Relaxed point defects in InAlN2 (Pmc21)

Each is one defect in a periodic cell, named by the atoms that it adds and removes. Nearby atoms may have rearranged, and its site needn't be the most stable one. Unless it was free, the lattice is the bulk crystal's, which may come from another functional.

One interstitial O atom (Al16In16N32O, charge -2), loosely relaxed in r2SCAN:
65
Lattice="-6.5878 5.771 5.3722 -6.5878 5.771 -5.3722 -6.5878 -5.771 5.3722" pbc="T T T"
In -6.552 4.774 -2.705
N -9.861 6.884 -2.189
N -8.232 3.718 -1.95
N -4.924 3.657 -1.889
Al -8.232 3.944 -0.088
Al -11.602 9.548 -0.056
In -3.309 1.004 -0.015
Al -11.53 3.815 -0.014
Al -4.935 3.815 -0.012
In -13.179 6.747 0.019
In -9.892 6.865 0.001
In -9.796 0.993 0.091
In -6.668 0.993 0.092
N -9.901 4.754 0.449
N -6.563 4.754 0.45
N -13.177 4.648 0.548
N -13.206 10.439 0.481
N -8.232 2.353 0.743
N -11.513 2.105 0.791
N -4.952 2.105 0.793
N -11.566 7.879 0.821
O -8.233 0.088 1.676
In -9.84 -1.007 2.627
In -6.624 -1.007 2.627
Al -8.232 1.751 2.568
In -9.833 4.7 2.636
In -6.631 4.7 2.637
In -3.325 -0.997 2.667
Al -14.82 1.973 2.678
Al -11.54 1.96 2.678
Al -4.924 1.96 2.679
In -16.476 4.77 2.749
In -13.165 4.77 2.748
Al -14.82 7.747 2.698
Al -11.539 7.725 2.696
N -13.191 1.114 3.183
N -9.885 6.829 3.172
N -16.452 6.88 3.225
N -13.187 6.88 3.226
N -9.994 1.1 3.275
N -6.471 1.1 3.275
N -11.494 3.661 3.437
N -4.97 3.661 3.437
N -8.232 -2.171 3.537
N -4.953 -2.115 3.482
N -8.233 3.554 3.465
N -14.82 3.663 3.502
Al -11.451 3.777 5.316
Al -8.232 3.773 5.339
In -6.569 -4.766 5.356
Al -8.231 -1.984 5.387
In -9.872 0.975 5.391
In -13.161 1.094 5.373
Al -14.82 3.892 5.411
N -16.602 4.593 5.754
N -13.038 4.593 5.755
N -9.874 -1.124 5.92
N -9.847 4.667 5.853
N -8.233 -3.693 6.173
N -11.486 2.108 6.192
N -8.232 2.093 6.188
N -14.82 2.154 6.197
Al -14.82 1.947 8.072
Al -11.514 1.954 8.067
N -13.167 1.058 8.544

One interstitial O atom (Al16In16N32O), loosely relaxed in r2SCAN:
65
Lattice="-6.5878 5.771 5.3722 -6.5878 5.771 -5.3722 -6.5878 -5.771 5.3722" pbc="T T T"
In -6.618 4.743 -2.647
N -9.89 6.858 -2.194
N -8.297 3.632 -1.916
N -4.949 3.639 -1.902
Al -8.569 3.723 -0.079
In -9.941 0.979 -0.021
In -3.294 1.024 -0.029
In -6.613 1.058 -0.025
Al -11.647 3.804 -0.031
Al -4.798 3.785 -0.041
In -9.867 6.766 -0.002
Al -11.529 9.56 0.012
N -13.228 4.688 0.499
N -10.09 4.672 0.486
N -13.183 10.433 0.517
O -7.526 4.967 0.598
N -5.993 5.007 0.679
N -11.566 2.106 0.781
N -8.295 2.102 0.777
N -4.945 2.115 0.788
N -11.532 7.86 0.788
In -6.616 -1.007 2.65
In -3.341 -1.009 2.65
In -9.882 4.754 2.648
Al -14.847 7.711 2.643
In -9.893 -1.004 2.686
Al -14.846 1.962 2.668
Al -11.538 1.969 2.657
Al -8.25 1.973 2.665
Al -4.95 1.958 2.675
In -13.19 4.758 2.676
Al -11.54 7.714 2.655
In -6.541 4.804 2.792
N -13.191 1.097 3.173
N -9.901 1.107 3.18
N -6.606 1.101 3.16
N -16.497 6.853 3.168
N -13.196 6.87 3.168
N -9.89 6.862 3.163
N -8.251 -2.107 3.467
N -4.981 -2.1 3.468
N -4.92 3.632 3.516
N -14.832 3.658 3.48
N -11.538 3.665 3.471
N -8.226 3.675 3.464
Al -8.225 -1.959 5.344
In -13.129 1.215 5.332
Al -11.515 3.874 5.341
In -6.622 -4.77 5.393
In -9.909 1.023 5.374
In -6.596 1.013 5.352
Al -14.845 3.842 5.352
Al -8.242 3.811 5.353
N -13.187 4.714 5.838
N -9.869 4.711 5.845
N -9.81 -1.082 5.86
N -16.489 4.677 5.88
N -8.244 2.111 6.145
N -8.253 -3.65 6.165
N -14.837 2.157 6.162
N -11.479 2.223 6.187
In -9.895 -1.031 8.034
Al -14.834 1.966 8.035
Al -11.549 1.976 8.043
N -13.195 1.133 8.585

One interstitial O atom (Al16In16N32O, charge +2, atomic moments summing to 1.5 μB), loosely relaxed in r2SCAN:
65
Lattice="-6.5878 5.771 5.3722 -6.5878 5.771 -5.3722 -6.5878 -5.771 5.3722" pbc="T T T"
In -9.857 4.765 -2.676
In -6.585 4.76 -2.691
N -9.856 6.872 -2.175
N -8.217 3.658 -1.869
N -4.945 3.657 -1.868
In -9.902 1.336 -0.071
Al -11.774 9.497 -0.053
In -13.167 1.03 0.01
In -6.567 1.01 0.008
In -3.274 1.019 0.001
Al -8.194 3.849 0.004
Al -4.937 3.791 0.027
Al -11.53 3.877 -0.002
In -9.85 6.81 -0.005
N -13.164 4.705 0.512
N -9.858 4.699 0.496
N -6.556 4.676 0.525
N -13.258 10.466 0.506
N -8.197 2.142 0.808
N -4.92 2.102 0.808
N -11.57 2.195 0.831
N -11.516 7.885 0.809
In -6.548 -1.01 2.68
Al -14.796 1.94 2.673
Al -4.913 1.938 2.673
Al -11.511 1.976 2.696
Al -8.206 1.969 2.681
In -16.439 4.746 2.697
In -13.122 4.782 2.681
In -9.855 4.776 2.676
In -6.585 4.782 2.691
Al -14.776 7.74 2.685
Al -11.501 7.731 2.694
In -9.866 -0.959 3.016
N -13.143 1.089 3.196
N -9.857 1.13 3.22
N -6.57 1.095 3.192
N -16.445 6.861 3.182
N -13.146 6.872 3.197
N -9.851 6.882 3.183
N -8.189 -2.109 3.499
N -4.91 -2.114 3.503
N -14.772 3.652 3.48
N -11.489 3.672 3.489
N -8.217 3.664 3.486
N -4.935 3.654 3.484
Al -14.468 3.679 5.302
Al -8.194 -1.968 5.392
In -13.104 0.968 5.37
In -9.85 1.043 5.433
In -6.592 1.005 5.365
Al -11.431 3.82 5.365
Al -8.263 3.822 5.365
N -9.86 -1.092 5.864
N -13.018 4.68 5.881
N -9.846 4.695 5.891
O -15.704 4.83 6.031
N -17.045 4.976 5.982
N -8.22 -3.656 6.181
N -14.758 2.087 6.174
N -11.504 2.121 6.176
N -8.2 2.13 6.184
Al -11.521 1.97 8.046
Al -14.793 1.964 8.06
N -13.149 1.103 8.573

One interstitial O atom (Al16In16N32O, charge -1, atomic moments summing to 0.8 μB), loosely relaxed in r2SCAN:
65
Lattice="-6.5878 5.771 5.3722 -6.5878 5.771 -5.3722 -6.5878 -5.771 5.3722" pbc="T T T"
In -6.569 4.774 -2.714
N -9.86 6.872 -2.189
N -8.232 3.706 -1.939
N -4.934 3.657 -1.896
Al -8.232 3.895 -0.069
In -9.837 1.018 0.038
In -6.629 1.01 0.041
In -3.296 1.006 -0.024
Al -11.529 3.818 -0.01
Al -4.936 3.816 -0.013
In -13.171 6.769 0.024
In -9.884 6.827 -0.006
Al -11.56 9.573 -0.04
N -13.177 4.661 0.521
N -9.891 4.72 0.463
N -6.573 4.72 0.464
N -13.189 10.438 0.475
N -8.233 2.262 0.725
N -11.529 2.11 0.785
N -4.938 2.109 0.783
N -11.537 7.891 0.805
O -8.223 0.069 1.928
Al -8.243 1.802 2.607
In -9.855 -1.022 2.691
In -6.606 -1.039 2.675
In -3.307 -0.999 2.656
Al -14.822 1.962 2.678
Al -11.57 1.97 2.671
Al -4.895 1.969 2.664
In -9.852 4.706 2.652
In -6.612 4.706 2.653
In -16.466 4.773 2.714
In -13.174 4.775 2.716
Al -11.528 7.723 2.678
Al -14.82 7.752 2.681
N -13.198 1.103 3.184
N -9.888 6.827 3.164
N -16.461 6.885 3.194
N -13.181 6.886 3.194
N -10.015 1.136 3.27
N -6.464 1.136 3.259
N -11.521 3.668 3.447
N -8.232 -2.206 3.545
N -4.942 -2.114 3.479
N -8.232 3.578 3.457
N -14.821 3.661 3.485
N -4.944 3.662 3.455
Al -11.488 3.798 5.324
Al -8.231 3.785 5.333
In -6.583 -4.763 5.351
Al -8.231 -1.992 5.386
In -9.887 1 5.397
In -13.165 1.057 5.366
Al -14.813 3.846 5.376
N -16.538 4.645 5.791
N -13.087 4.637 5.784
N -9.86 4.667 5.845
N -9.876 -1.112 5.893
N -8.234 -3.692 6.182
N -14.819 2.134 6.179
N -11.516 2.121 6.182
N -8.232 2.103 6.174
Al -14.821 1.929 8.058
Al -11.526 1.952 8.052
N -13.167 1.055 8.538

One interstitial O atom (Al16In16N32O, charge +1, atomic moments summing to 0.7 μB), loosely relaxed in r2SCAN:
65
Lattice="-6.5878 5.771 5.3722 -6.5878 5.771 -5.3722 -6.5878 -5.771 5.3722" pbc="T T T"
In -9.86 4.76 -2.675
In -6.586 4.754 -2.694
N -9.858 6.872 -2.184
N -8.217 3.659 -1.87
N -4.945 3.651 -1.868
In -13.163 1.03 0.011
In -6.573 1.008 0.01
In -3.273 1.017 -0.002
In -9.903 1.294 -0.033
Al -8.198 3.85 0.001
Al -4.932 3.794 0.024
Al -11.53 3.876 -0.005
In -9.849 6.813 -0.009
Al -11.728 9.51 -0.046
N -13.171 4.706 0.505
N -9.859 4.702 0.494
N -6.554 4.675 0.522
N -13.247 10.464 0.503
N -4.922 2.101 0.803
N -11.57 2.203 0.832
N -8.198 2.15 0.81
N -11.515 7.879 0.803
In -6.559 -1.013 2.679
Al -14.796 1.943 2.671
Al -4.918 1.945 2.672
Al -11.513 1.981 2.697
Al -8.207 1.974 2.687
In -16.436 4.742 2.707
In -13.124 4.773 2.677
In -9.853 4.767 2.676
In -6.581 4.772 2.697
Al -14.785 7.737 2.691
Al -11.505 7.728 2.686
In -9.879 -0.953 2.95
N -13.144 1.088 3.192
N -9.857 1.138 3.223
N -6.57 1.096 3.185
N -16.45 6.859 3.202
N -13.152 6.87 3.198
N -9.856 6.877 3.181
N -8.208 -2.105 3.493
N -4.917 -2.109 3.499
N -14.768 3.647 3.478
N -11.491 3.673 3.492
N -8.215 3.666 3.489
N -4.927 3.652 3.482
Al -14.484 3.69 5.304
Al -8.203 -1.964 5.384
In -13.111 0.975 5.374
In -9.847 1.034 5.426
In -6.589 1.013 5.366
Al -11.427 3.814 5.366
Al -8.253 3.818 5.365
N -9.863 -1.095 5.874
N -13.009 4.678 5.879
N -9.841 4.693 5.891
O -15.653 4.875 6.018
N -17.059 4.975 6.043
N -8.221 -3.656 6.176
N -14.761 2.09 6.171
N -11.498 2.116 6.18
N -8.207 2.127 6.19
Al -14.799 1.964 8.057
Al -11.521 1.97 8.053
N -13.151 1.104 8.572

One interstitial C atom (Al16CIn16N32, charge +2), loosely relaxed in r2SCAN:
65
Lattice="-6.5878 5.771 5.3722 -6.5878 5.771 -5.3722 -6.5878 -5.771 5.3722" pbc="T T T"
In -6.588 4.335 -2.851
N -10.012 6.847 -2.186
N -8.259 3.607 -1.881
N -4.896 3.637 -1.884
In -13.152 1.048 -0.005
In -9.818 0.992 -0.028
In -6.566 1.003 -0.022
In -3.308 0.999 -0.004
Al -11.505 3.845 -0.027
Al -8.215 3.808 -0.005
Al -4.923 3.813 -0.002
In -13.157 6.782 0.004
In -9.895 6.796 -0.014
Al -11.483 9.576 -0.033
N -13.159 10.462 0.444
N -13.155 4.67 0.5
N -9.852 4.691 0.491
N -6.569 4.655 0.533
N -11.464 2.124 0.771
N -8.203 2.112 0.789
N -4.936 2.116 0.786
N -11.526 7.902 0.815
Al -15.179 2.084 2.602
Al -11.056 2.12 2.57
In -9.847 -1.019 2.672
In -6.569 -1.014 2.673
In -3.289 -1.019 2.677
Al -8.122 1.949 2.662
Al -4.996 1.952 2.659
In -13.154 4.714 2.668
In -9.815 4.818 2.664
Al -14.83 7.67 2.676
Al -11.492 7.683 2.682
In -6.564 4.715 2.755
C -12.629 1.074 3.17
N -9.691 1.069 3.193
N -6.559 1.075 3.198
N -13.158 6.84 3.17
N -16.462 6.852 3.186
N -9.861 6.872 3.205
N -13.785 0.879 3.344
N -8.212 -2.097 3.492
N -4.926 -2.101 3.483
N -8.229 3.645 3.47
N -4.909 3.642 3.476
N -14.834 3.658 3.476
N -11.46 3.671 3.47
Al -8.247 3.803 5.335
Al -8.218 -1.937 5.356
In -9.834 1.013 5.364
Al -14.807 3.815 5.359
Al -11.504 3.814 5.357
In -13.175 0.977 5.84
N -13.155 4.66 5.848
N -9.869 -1.089 5.866
N -16.45 4.676 5.866
N -9.864 4.674 5.868
N -8.238 -3.656 6.165
N -14.856 2.133 6.194
N -11.474 2.121 6.176
N -8.205 2.127 6.182
In -9.898 -0.983 8.04
Al -14.841 1.994 8.085
Al -11.478 1.986 8.075
N -13.16 1.101 8.519

One interstitial C atom (Al16CIn16N32, charge +4), loosely relaxed in r2SCAN:
65
Lattice="-6.5878 5.771 5.3722 -6.5878 5.771 -5.3722 -6.5878 -5.771 5.3722" pbc="T T T"
In -6.546 4.761 -2.729
N -9.88 6.842 -2.214
N -4.951 3.644 -1.909
N -8.217 3.681 -1.932
In -9.885 0.689 -0.2
In -6.478 0.937 -0.059
Al -11.721 3.907 -0.133
Al -8.036 3.909 -0.135
In -9.879 6.956 -0.081
In -3.295 1.067 0.015
Al -4.921 3.823 -0.048
Al -11.545 9.536 -0.023
N -13.233 4.71 0.495
N -6.524 4.713 0.493
N -13.147 10.443 0.485
N -9.876 4.334 0.572
N -4.988 2.13 0.786
N -11.11 2.322 0.84
N -8.642 2.319 0.836
C -9.876 2.979 0.804
N -11.561 7.825 0.78
In -6.624 -1.012 2.643
In -3.291 -1.026 2.624
In -9.879 -1.032 2.733
Al -14.79 1.956 2.665
Al -4.969 1.956 2.664
In -6.561 4.75 2.678
In -13.199 4.752 2.681
Al -14.813 7.735 2.655
Al -11.539 7.729 2.665
Al -11.477 1.965 2.786
Al -8.279 1.965 2.787
In -9.879 4.825 2.937
N -13.128 1.103 3.107
N -6.63 1.101 3.109
N -16.468 6.839 3.121
N -9.878 1.074 3.228
N -13.193 6.865 3.194
N -9.88 6.901 3.18
N -4.953 -2.091 3.441
N -8.22 -2.128 3.464
N -14.826 3.64 3.478
N -4.933 3.64 3.478
N -11.543 3.68 3.488
N -8.216 3.679 3.487
In -6.706 -4.839 5.308
Al -8.249 -1.95 5.325
In -13.125 1.034 5.321
In -6.635 1.031 5.321
Al -14.803 3.766 5.349
In -9.88 1.005 5.419
Al -11.53 3.816 5.366
Al -8.23 3.814 5.366
N -9.879 -1.114 5.829
N -9.879 4.71 5.824
N -16.468 4.551 5.92
N -13.201 4.674 5.857
N -8.187 -3.643 6.159
N -14.787 2.055 6.152
N -11.525 2.131 6.163
N -8.234 2.129 6.164
In -9.879 -1.092 7.974
Al -14.809 1.958 8.036
Al -11.534 1.964 8.026
N -13.154 1.093 8.564

One interstitial C atom (Al16CIn16N32, atomic moments summing to 1.2 μB), loosely relaxed in r2SCAN:
65
Lattice="-6.5878 5.771 5.3722 -6.5878 5.771 -5.3722 -6.5878 -5.771 5.3722" pbc="T T T"
In -6.614 4.766 -2.674
N -9.93 6.855 -2.197
N -8.264 3.665 -1.878
N -4.968 3.667 -1.88
In -6.662 1.274 -0.06
In -9.893 1.02 0.022
In -3.357 0.995 0.021
Al -11.553 3.799 0.031
Al -8.29 3.882 -0.01
Al -4.955 3.863 -0.01
In -9.939 6.779 -0.017
Al -11.614 9.583 -0.015
In -13.192 6.77 0.065
N -13.208 4.657 0.548
N -9.931 4.707 0.51
N -6.619 4.729 0.477
N -13.181 10.463 0.521
N -11.559 2.101 0.809
N -8.32 2.226 0.837
N -4.964 2.18 0.807
N -11.555 7.892 0.802
In -9.901 -1.024 2.668
In -3.338 -1.025 2.668
Al -14.866 1.934 2.665
Al -11.549 1.944 2.676
Al -8.259 1.975 2.696
Al -4.984 1.966 2.68
In -9.885 4.768 2.683
In -6.614 4.767 2.658
Al -14.859 7.744 2.669
Al -11.54 7.744 2.675
In -13.207 4.739 2.774
In -6.628 -0.976 2.879
N -13.206 1.108 3.191
N -9.898 1.085 3.188
N -6.62 1.129 3.247
N -16.487 6.873 3.202
N -13.197 6.882 3.162
N -9.916 6.867 3.201
N -8.285 -2.132 3.531
N -4.962 -2.122 3.526
N -14.898 3.628 3.471
N -11.514 3.64 3.497
N -8.242 3.673 3.487
N -4.986 3.664 3.48
Al -11.227 3.742 5.342
Al -15.105 3.768 5.331
In -6.616 -4.758 5.37
Al -8.275 -1.983 5.407
In -9.867 0.98 5.366
In -13.198 1.086 5.37
Al -8.16 3.807 5.359
N -9.898 -1.089 5.891
N -16.641 4.692 5.873
N -9.702 4.678 5.883
C -13.725 4.959 5.969
N -12.404 4.922 6.093
N -8.274 -3.685 6.172
N -14.89 2.112 6.177
N -11.5 2.1 6.178
N -8.25 2.111 6.17
In -9.935 -1 8.063
Al -14.858 1.961 8.064
Al -11.548 1.967 8.065
N -13.201 1.104 8.547

One interstitial C atom (Al16CIn16N32, charge -2), loosely relaxed in r2SCAN:
65
Lattice="-6.5878 5.771 5.3722 -6.5878 5.771 -5.3722 -6.5878 -5.771 5.3722" pbc="T T T"
In -6.649 4.764 -2.676
N -9.955 6.849 -2.201
N -8.318 3.687 -1.895
N -4.974 3.691 -1.899
In -9.875 1.015 0.034
In -6.733 1.228 -0.014
Al -11.605 3.794 0.032
Al -8.333 3.912 -0.029
Al -4.983 3.889 -0.028
In -9.93 6.796 -0.029
Al -11.548 9.578 -0.013
In -3.531 0.903 0.058
In -13.169 6.702 0.072
N -6.651 4.772 0.443
N -9.982 4.722 0.504
N -13.109 10.451 0.525
N -13.239 4.619 0.628
N -5.442 -0.654 0.731
N -11.584 2.076 0.795
N -5.041 2.269 0.822
N -11.55 7.888 0.802
N -8.375 2.302 0.864
In -3.454 -1.025 2.597
Al -14.902 1.923 2.649
In -6.601 4.754 2.626
In -9.869 -1.033 2.662
In -6.702 -0.97 2.689
Al -11.56 1.939 2.665
Al -8.259 1.97 2.696
Al -5.013 1.961 2.67
In -9.878 4.758 2.683
Al -11.551 7.749 2.679
Al -14.863 7.755 2.667
In -13.212 4.754 2.899
N -13.224 1.111 3.179
N -9.909 1.082 3.189
N -16.498 6.879 3.203
N -13.202 6.923 3.158
N -9.944 6.851 3.214
N -6.632 1.131 3.277
N -5.043 -2.124 3.535
N -14.919 3.599 3.468
N -11.491 3.615 3.5
N -8.212 3.669 3.475
N -4.983 3.666 3.487
N -8.308 -2.167 3.575
Al -8.067 3.764 5.345
In -6.673 -4.774 5.371
Al -8.301 -2.012 5.431
In -9.86 0.988 5.368
In -13.201 1.13 5.365
Al -14.922 3.817 5.362
Al -11.168 3.76 5.351
N -9.918 -1.075 5.895
N -9.554 4.621 5.869
N -16.559 4.677 5.864
C -13.512 4.96 5.912
N -8.354 -3.735 6.161
N -14.895 2.108 6.198
N -11.491 2.106 6.187
N -8.214 2.073 6.162
In -9.927 -1.008 8.073
Al -14.883 1.949 8.09
Al -11.573 1.973 8.078
N -13.216 1.08 8.548

One interstitial C atom (Al16CIn16N32, charge -1, atomic moments summing to 0.6 μB), loosely relaxed in r2SCAN:
65
Lattice="-6.5878 5.771 5.3722 -6.5878 5.771 -5.3722 -6.5878 -5.771 5.3722" pbc="T T T"
In -6.633 4.764 -2.678
N -9.932 6.85 -2.19
N -8.3 3.682 -1.894
N -4.975 3.676 -1.89
In -9.879 1.008 0.027
In -3.387 0.982 0.026
In -6.634 1.216 -0.02
Al -11.578 3.797 0.021
Al -8.298 3.879 -0.025
Al -4.957 3.879 -0.02
In -9.936 6.776 -0.017
Al -11.588 9.576 -0.013
In -13.187 6.749 0.074
N -9.944 4.695 0.503
N -6.627 4.741 0.461
N -13.155 10.456 0.516
N -13.221 4.646 0.58
N -5.663 -0.704 0.695
N -11.561 2.089 0.795
N -8.304 2.223 0.828
N -4.957 2.223 0.817
N -11.554 7.887 0.811
In -3.415 -1.02 2.625
In -6.607 4.754 2.644
In -9.872 -1.035 2.661
Al -14.875 1.923 2.667
Al -11.551 1.936 2.664
Al -8.244 1.96 2.69
Al -4.982 1.963 2.683
In -9.882 4.755 2.675
Al -11.551 7.743 2.683
Al -14.868 7.752 2.677
In -6.725 -0.957 2.821
In -13.214 4.738 2.809
N -13.207 1.106 3.19
N -9.898 1.084 3.183
N -9.936 6.846 3.199
N -16.503 6.885 3.202
N -13.21 6.889 3.183
N -6.608 1.154 3.282
N -5.027 -2.108 3.522
N -14.911 3.617 3.454
N -11.51 3.625 3.476
N -8.233 3.664 3.474
N -4.981 3.667 3.484
N -8.333 -2.192 3.593
Al -15.02 3.793 5.329
Al -11.222 3.791 5.317
Al -8.129 3.792 5.348
In -6.63 -4.763 5.36
Al -8.291 -1.997 5.436
In -9.872 1.005 5.365
In -13.198 1.108 5.373
N -9.908 -1.064 5.896
N -16.606 4.677 5.863
N -9.647 4.671 5.859
C -13.644 4.897 6.052
N -8.285 -3.707 6.183
N -14.897 2.108 6.183
N -11.503 2.141 6.174
N -8.238 2.104 6.175
In -9.937 -0.995 8.067
Al -14.876 1.949 8.073
Al -11.57 1.986 8.063
N -13.21 1.088 8.537

One interstitial C atom (Al16CIn16N32, charge +1, atomic moments summing to 0.6 μB), loosely relaxed in r2SCAN:
65
Lattice="-6.5878 5.771 5.3722 -6.5878 5.771 -5.3722 -6.5878 -5.771 5.3722" pbc="T T T"
In -6.612 4.768 -2.672
N -9.923 6.86 -2.189
N -8.251 3.661 -1.866
N -4.97 3.663 -1.873
In -6.65 1.346 -0.062
In -9.905 1.018 0.02
In -3.333 1.009 0.014
Al -11.532 3.793 0.032
Al -8.286 3.884 0
Al -4.95 3.865 -0.005
In -9.95 6.763 -0.009
Al -11.625 9.59 -0.011
In -13.199 6.805 0.071
N -13.201 4.669 0.503
N -9.926 4.7 0.521
N -6.614 4.718 0.489
N -13.193 10.468 0.524
N -11.558 2.104 0.813
N -8.323 2.212 0.836
N -4.947 2.172 0.812
N -11.554 7.898 0.808
In -9.922 -1.015 2.674
In -3.299 -1.017 2.676
Al -14.858 1.939 2.664
Al -11.551 1.946 2.68
Al -8.266 1.98 2.7
Al -4.97 1.974 2.685
In -13.202 4.738 2.725
In -9.879 4.776 2.692
In -6.615 4.773 2.671
Al -14.864 7.744 2.677
Al -11.538 7.745 2.68
In -6.592 -0.965 3.015
N -13.205 1.11 3.193
N -9.899 1.089 3.191
N -6.617 1.131 3.233
N -16.487 6.871 3.206
N -13.201 6.869 3.18
N -9.911 6.876 3.203
N -8.276 -2.11 3.496
N -4.929 -2.122 3.515
N -14.891 3.646 3.462
N -11.521 3.651 3.499
N -8.244 3.672 3.493
N -4.981 3.668 3.485
Al -15.168 3.707 5.299
Al -11.213 3.696 5.333
In -6.614 -4.756 5.372
Al -8.277 -1.982 5.394
In -9.861 0.975 5.367
In -13.2 1.07 5.368
Al -8.174 3.818 5.365
N -9.894 -1.091 5.883
N -16.64 4.688 5.878
N -9.74 4.684 5.884
C -13.731 4.914 5.895
N -12.494 4.87 6.059
N -8.265 -3.674 6.17
N -14.892 2.098 6.173
N -11.504 2.083 6.179
N -8.259 2.122 6.179
In -9.94 -0.993 8.052
Al -14.853 1.961 8.057
Al -11.543 1.958 8.062
N -13.199 1.113 8.551

One interstitial C atom (Al16CIn16N32, charge +3, atomic moments summing to 0.6 μB), loosely relaxed in r2SCAN:
65
Lattice="-6.5878 5.771 5.3722 -6.5878 5.771 -5.3722 -6.5878 -5.771 5.3722" pbc="T T T"
In -6.552 4.763 -2.733
N -9.88 6.854 -2.244
N -4.951 3.644 -1.918
N -8.217 3.672 -1.924
In -9.881 0.724 -0.186
In -6.549 0.963 -0.072
Al -4.927 3.81 -0.055
Al -11.706 3.9 -0.121
Al -8.053 3.901 -0.122
In -9.88 6.898 -0.097
In -3.292 1.058 0.018
Al -11.539 9.537 -0.03
N -13.232 4.703 0.486
N -6.527 4.704 0.486
N -13.145 10.442 0.484
N -9.879 4.371 0.617
N -4.998 2.115 0.769
N -11.544 7.826 0.767
N -11.116 2.336 0.883
N -8.642 2.335 0.882
C -9.879 3.003 0.881
In -6.62 -1.008 2.64
In -3.292 -1.026 2.638
Al -14.786 1.956 2.647
Al -4.973 1.956 2.647
In -9.88 -1.029 2.721
In -13.19 4.747 2.675
In -6.568 4.747 2.675
Al -14.807 7.73 2.651
Al -11.531 7.727 2.653
Al -11.473 1.97 2.795
Al -8.286 1.97 2.795
In -9.88 4.825 2.918
N -13.128 1.105 3.116
N -6.631 1.105 3.116
N -16.467 6.838 3.11
N -9.88 1.068 3.247
N -13.18 6.857 3.159
N -9.88 6.905 3.186
N -4.954 -2.099 3.448
N -8.221 -2.128 3.454
N -14.824 3.638 3.469
N -4.936 3.638 3.469
N -11.542 3.683 3.501
N -8.217 3.683 3.501
In -6.626 -4.81 5.299
Al -8.245 -1.961 5.316
In -13.132 1.031 5.328
In -6.627 1.03 5.328
Al -14.808 3.766 5.342
In -9.879 0.997 5.429
Al -11.531 3.821 5.373
Al -8.228 3.821 5.373
N -9.88 -1.13 5.827
N -9.879 4.704 5.838
N -16.467 4.558 5.91
N -13.202 4.671 5.856
N -8.174 -3.655 6.141
N -14.803 2.055 6.139
N -11.526 2.13 6.161
N -8.233 2.13 6.161
In -9.88 -1.09 7.978
Al -14.816 1.956 8.024
Al -11.54 1.958 8.023
N -13.167 1.087 8.531

One interstitial P atom (Al16In16N32P, charge -3), loosely relaxed in r2SCAN:
65
Lattice="-6.5878 5.771 5.3722 -6.5878 5.771 -5.3722 -6.5878 -5.771 5.3722" pbc="T T T"
In -6.576 4.757 -2.684
In -9.862 4.765 -2.621
N -9.857 6.91 -2.267
N -8.214 3.626 -1.882
N -4.932 3.641 -1.914
In -10.411 0.511 -0.435
In -6.617 1.003 -0.055
In -9.891 7.016 -0.085
In -13.047 1.04 -0.043
In -3.269 1.004 -0.043
Al -4.943 3.782 -0.046
Al -11.493 3.924 -0.021
Al -8.231 3.909 -0.032
Al -11.589 9.604 -0.019
N -13.24 4.81 0.377
N -9.859 4.989 0.38
N -6.534 4.72 0.471
N -13.243 10.424 0.555
N -4.933 2.077 0.736
N -11.584 7.927 0.795
P -9.783 2.326 0.9
N -7.912 2.309 0.935
N -12.011 2.581 1.108
Al -14.743 1.936 2.609
Al -4.955 1.926 2.603
In -13.085 4.655 2.553
In -9.866 4.716 2.587
Al -14.787 7.709 2.644
In -9.876 -0.977 2.657
In -6.596 -1.021 2.71
In -6.582 4.758 2.674
Al -11.531 7.718 2.653
Al -11.463 2.024 2.771
Al -8.239 1.992 2.763
N -16.409 6.757 2.864
N -13.16 6.816 3.141
N -9.894 6.855 3.145
N -13.142 1.073 3.23
N -6.572 1.088 3.181
N -8.247 -2.133 3.443
N -9.855 1.034 3.407
N -14.75 3.628 3.447
N -4.935 -2.135 3.483
N -4.957 3.596 3.455
N -8.219 3.708 3.543
N -11.474 3.729 3.603
Al -8.22 -1.98 5.309
In -6.615 1.095 5.339
Al -14.748 3.794 5.336
In -13.143 1.029 5.387
Al -11.506 3.856 5.427
Al -8.269 3.851 5.401
In -9.876 0.971 5.55
N -9.882 -1.191 5.839
N -16.417 4.428 5.883
N -13.168 4.697 5.899
N -9.884 4.708 5.946
N -8.22 -3.685 6.107
N -14.771 2.13 6.132
N -11.536 2.159 6.187
N -8.23 2.167 6.164
In -9.851 -1.178 7.969
Al -11.548 1.926 8.043
Al -14.853 1.955 7.99
N -13.248 1.098 8.443

One interstitial P atom (Al16In16N32P, charge -1), loosely relaxed in r2SCAN:
65
Lattice="-6.5878 5.771 5.3722 -6.5878 5.771 -5.3722 -6.5878 -5.771 5.3722" pbc="T T T"
In -6.582 4.315 -2.801
In -9.739 4.828 -2.658
N -10.145 6.9 -2.214
N -8.259 3.462 -1.862
N -7.657 6.337 -1.944
N -4.87 3.448 -1.848
In -6.562 1.026 -0.078
Al -11.47 3.894 -0.08
In -9.79 6.82 -0.094
In -9.805 0.996 -0.032
In -3.289 1.03 0.01
Al -8.189 3.812 -0.019
Al -4.943 3.807 -0.015
In -13.153 6.786 -0.005
Al -11.483 9.559 -0.028
In -13.111 1.037 0.15
N -13.162 10.404 0.43
N -13.143 4.674 0.479
N -9.822 4.723 0.465
N -6.572 4.619 0.618
N -11.397 2.21 0.688
N -8.186 2.107 0.78
N -4.954 2.109 0.781
N -11.485 7.861 0.788
Al -11.149 2.195 2.533
Al -8.135 1.978 2.646
Al -5.061 1.994 2.645
In -9.766 4.843 2.631
Al -14.843 7.612 2.639
In -9.964 -0.989 2.709
In -6.557 -0.986 2.652
Al -15.107 1.957 2.668
In -13.158 4.662 2.658
Al -11.452 7.613 2.652
In -6.563 4.808 2.79
N -9.7 1.133 3.15
N -13.152 6.781 3.113
N -6.6 1.095 3.199
N -16.473 6.801 3.177
N -9.794 6.861 3.208
P -12.502 0.709 3.345
N -4.882 -2.026 3.446
N -8.226 -2.044 3.471
N -14.834 3.629 3.489
N -8.212 3.663 3.464
N -4.934 3.67 3.478
N -11.404 3.777 3.467
Al -8.214 -1.927 5.338
In -9.932 1.039 5.312
Al -8.243 3.796 5.331
Al -14.793 3.812 5.376
Al -11.475 3.844 5.372
In -13.14 0.971 5.633
N -9.874 -1.082 5.844
N -13.147 4.693 5.831
N -16.453 4.671 5.875
N -9.827 4.703 5.884
N -8.23 2.096 6.148
N -8.232 -3.619 6.184
N -14.798 2.148 6.229
N -11.469 2.194 6.252
In -9.889 -1.037 8.018
Al -14.793 2.017 8.102
Al -11.472 2.02 8.107
N -13.137 1.156 8.631
